Relaxed point defects in TiO2 (P42/mnm)

Each is one defect in a periodic cell, named by the atoms that it adds and removes. Nearby atoms may have rearranged, and its site needn't be the most stable one. Unless it was free, the lattice is the bulk crystal's, which may come from another functional.

One interstitial Mg atom (MgO48Ti24, net moment 1.2 μB), relaxed in r2SCAN with the lattice free:
73
Lattice="9.2193 0.0254 0 -4.5968 4.6692 8.8457 -18.4385 -0.0507 17.6915" pbc="T T T"
O 8.216 0.762 1.47
O 5.958 1.452 3.001
O -0.902 0.868 4.398
O 3.666 0.871 4.41
Ti -4.586 0.07 5.878
O -3.208 1.441 5.886
O 1.376 1.451 5.869
Ti 2.291 2.322 7.288
Ti -2.273 2.351 7.288
O -5.549 0.877 7.359
O -0.915 0.896 7.35
O -3.652 3.77 7.359
O 0.934 3.777 7.35
Ti 0.011 0.07 8.786
Ti -4.535 0.164 8.832
O 1.374 1.448 8.846
O -3.222 1.485 8.819
O -5.979 3.163 8.819
O -1.355 3.225 8.846
Ti -4.666 4.483 8.832
Ti 0.008 4.603 8.786
O -5.538 0.894 10.316
O -0.934 0.898 10.316
Ti -6.977 2.301 10.316
Ti -2.224 2.347 10.316
O -3.663 3.753 10.316
O 0.952 3.775 10.316
Ti -9.209 0.045 11.845
Ti -4.535 0.164 11.799
O -7.845 1.423 11.786
O -3.222 1.485 11.812
O -5.979 3.163 11.812
O -1.355 3.225 11.786
Ti -4.666 4.483 11.799
Ti 0.008 4.603 11.845
O -10.135 0.871 13.281
O -5.549 0.877 13.272
Ti -11.492 2.326 13.344
Ti -6.928 2.296 13.344
O -8.286 3.751 13.281
O -3.652 3.77 13.272
O -12.427 1.416 14.745
O -5.993 3.206 14.745
Ti -13.805 0.045 14.753
O -7.843 1.425 14.762
O -10.577 3.197 14.762
Ti -4.615 4.577 14.753
O -14.772 0.82 16.221
O -10.121 0.843 16.234
O -12.867 3.777 16.221
O -8.299 3.779 16.234
Ti -11.378 2.315 16.27
Ti -7.042 2.307 16.27
O -12.481 1.401 17.631
O -15.159 3.196 17.631
O -7.873 1.525 17.795
O -10.547 3.097 17.795
O -14.673 0.866 19.161
Ti -15.769 2.338 19.161
Ti -11.87 2.258 19.161
Mg -9.21 2.311 19.161
O -12.967 3.731 19.161
O -8.198 3.911 19.161
O -17.092 1.5 20.527
O -10.547 3.097 20.527
O -15.159 3.196 20.692
Ti -20.597 2.29 22.052
Ti -16.261 2.282 22.052
O -17.518 3.754 22.089
O -12.867 3.777 22.101
O -19.796 3.172 23.56
O -15.213 3.181 23.578
Ti -13.834 4.552 23.57
